Relaxed surfaces of BiMgCu (F-43m)

Miller indices refer to the conventional cell with roughly a = 6.3 Å. A slab's termination, or an adsorbate's site, needn't be the most stable one. Unless it was free, the lattice is the bulk crystal's, which may come from another functional.

A (110) slab (4 Bi, 4 Cu and 4 Mg atoms), relaxed in RPBE:
12
Lattice="4.6031 0 0 0 6.5098 0 0 0 21.3647" pbc="T T F"
Bi 0 6.489 7.092
Cu 2.302 1.517 7.358
Mg 0 3.105 7.439
Mg 2.302 0.045 9.509
Bi 2.302 3.368 9.502
Cu 0 5.004 9.539
Cu 2.302 1.749 11.825
Bi 0 0.113 11.862
Mg 0 3.3 11.856
Mg 2.302 6.36 13.926
Cu 0 4.772 14.007
Bi 2.302 3.234 14.272

A (110) slab with H added as an adsorbate (8 Bi, 8 Cu, 1 H and 8 Mg atoms), relaxed in RPBE with the first 12 atoms held:
25
Lattice="4.6031 6.5098 0 -4.6031 6.5098 0 0 0 21.3647" pbc="T T F"
Bi 0 6.489 5.842
Bi 0 12.999 5.842
Cu -2.302 8.027 6.108
Cu 2.302 8.027 6.108
Mg 0 3.105 6.189
Mg 0 9.615 6.189
Bi -2.302 3.368 8.252
Bi 2.302 3.368 8.252
Cu 0 5.004 8.289
Mg -2.302 6.555 8.259
Mg 2.302 6.555 8.259
Cu 0 11.514 8.289
Bi 0.014 6.604 10.51
Bi -0.03 0.133 10.641
Cu -2.302 8.247 10.558
Cu 2.294 8.278 10.627
Mg -0.003 9.804 10.602
Mg 0.016 3.396 10.774
Mg -2.199 6.416 12.676
Cu -0.023 11.339 12.736
Mg 2.147 6.394 12.8
Cu 0.014 4.849 13.045
Bi -2.242 9.669 12.975
Bi 2.279 9.791 13.032
H 0.564 6.087 13.951

A (110) slab with H added as an adsorbate (8 Bi, 8 Cu, 1 H and 8 Mg atoms), relaxed in RPBE with the first 12 atoms held:
25
Lattice="4.6031 6.5098 0 -4.6031 6.5098 0 0 0 21.3647" pbc="T T F"
Bi 0 6.489 5.842
Bi 0 12.999 5.842
Cu -2.302 8.027 6.108
Cu 2.302 8.027 6.108
Mg 0 3.105 6.189
Mg 0 9.615 6.189
Bi -2.302 3.368 8.252
Bi 2.302 3.368 8.252
Cu 0 5.004 8.289
Mg -2.302 6.555 8.259
Mg 2.302 6.555 8.259
Cu 0 11.514 8.289
Bi 0 6.617 10.472
Cu -2.291 8.258 10.607
Cu 2.291 8.258 10.607
Mg 0 9.833 10.617
Bi 0 0.139 10.672
Mg 0 3.387 10.77
Mg -2.05 6.414 12.776
Mg 2.05 6.414 12.776
Cu 0 11.379 12.761
Bi -2.238 9.73 13.018
Bi 2.238 9.73 13.018
Cu 0 4.76 13.069
H 0 6.175 13.847
